Relaxed crystal structures

KLaTc2O6 (Pmma), relaxed in r2SCAN:
{"group": "Pmma", "cell": {"a": 5.611, "b": 7.859, "c": 5.632}, "sites": [["K", "2e", 0.25, 0, 0.2443], ["La", "2f", 0.25, 0.5, 0.2439], ["Tc", "4k", 0.25, 0.2444, 0.7503], ["O", "2e", 0.25, 0, 0.7247], ["O", "2f", 0.25, 0.5, 0.7902], ["O", "4g", 0, 0.255, 0], ["O", "4h", 0, 0.2888, 0.5]]}

KTcO4 (I41/a), no spin, relaxed in r2SCAN:
{"group": "I4_1/a", "origin": 2, "cell": {"a": 5.658, "c": 12.616}, "sites": [["K", "4b", 0, 0.25, 0.625], ["Tc", "4a", 0, 0.25, 0.125], ["O", "16f", 0.1193, 0.0311, 0.2024]]}

KLaRe2O6 (Pmma), relaxed in r2SCAN:
{"group": "Pmma", "cell": {"a": 5.63, "b": 7.875, "c": 5.653}, "sites": [["K", "2e", 0.25, 0, 0.2449], ["La", "2f", 0.25, 0.5, 0.2442], ["Re", "4k", 0.25, 0.2448, 0.7503], ["O", "2e", 0.25, 0, 0.7262], ["O", "2f", 0.25, 0.5, 0.7892], ["O", "4g", 0, 0.2549, 0], ["O", "4h", 0, 0.2882, 0.5]]}

KLaTc2O6 (R32), relaxed in r2SCAN:
{"group": "R32", "cell": {"a": 5.605, "c": 13.589}, "sites": [["K", "3a", 0, 0, 0], ["La", "3b", 0, 0, 0.5], ["Tc", "6c", 0, 0, 0.2506], ["O", "9d", 0.5362, 0, 0], ["O", "9e", 0.4397, 0, 0.5]]}

KLaTc2O6 (Fm-3m), relaxed in r2SCAN:
{"group": "Fm-3m", "cell": {"a": 7.9}, "sites": [["K", "4a", 0, 0, 0], ["La", "4b", 0.5, 0.5, 0.5], ["Tc", "8c", 0.25, 0.25, 0.25], ["O", "24d", 0, 0.25, 0.25]]}

RbLaTc2O6 (Pmma), relaxed in r2SCAN:
{"group": "Pmma", "cell": {"a": 5.658, "b": 7.884, "c": 5.66}, "sites": [["Rb", "2e", 0.25, 0, 0.2488], ["La", "2f", 0.25, 0.5, 0.2462], ["Tc", "4k", 0.25, 0.2463, 0.7499], ["O", "2e", 0.25, 0, 0.7445], ["O", "2f", 0.25, 0.5, 0.7629], ["O", "4g", 0, 0.2721, 0], ["O", "4h", 0, 0.2808, 0.5]]}

LaAgTc2O6 (Pmma), relaxed in r2SCAN:
{"group": "Pmma", "cell": {"a": 5.56, "b": 7.802, "c": 5.592}, "sites": [["Ag", "2e", 0.25, 0, 0.2412], ["La", "2f", 0.25, 0.5, 0.2503], ["Tc", "4k", 0.25, 0.2402, 0.7487], ["O", "2e", 0.25, 0, 0.6647], ["O", "2f", 0.25, 0.5, 0.8197], ["O", "4g", 0, 0.2237, 0], ["O", "4h", 0, 0.3033, 0.5]]}

KLaTc2O6 (P63/mmc), relaxed in r2SCAN:
{"group": "P6_3/mmc", "cell": {"a": 5.641, "c": 9.125}, "sites": [["La", "2a", 0, 0, 0], ["K", "2c", "1/3", "2/3", 0.25], ["Tc", "4f", "1/3", "2/3", 0.619], ["O", "6g", 0.5, 0, 0], ["O", "6h", 0.8338, 0.6676, 0.25]]}

KLaTc2O6 (Cmmm), relaxed in r2SCAN:
{"group": "Cmmm", "cell": {"a": 7.985, "b": 7.917, "c": 7.856}, "sites": [["La", "4g", 0.2554, 0, 0], ["K", "4h", 0.2534, 0, 0.5], ["Tc", "8n", 0, 0.2503, 0.2556], ["O", "4i", 0, 0.2837, 0], ["O", "4j", 0, 0.2299, 0.5], ["O", "4k", 0, 0, 0.2037], ["O", "4l", 0, 0.5, 0.2568], ["O", "8m", 0.25, 0.25, 0.2263]]}
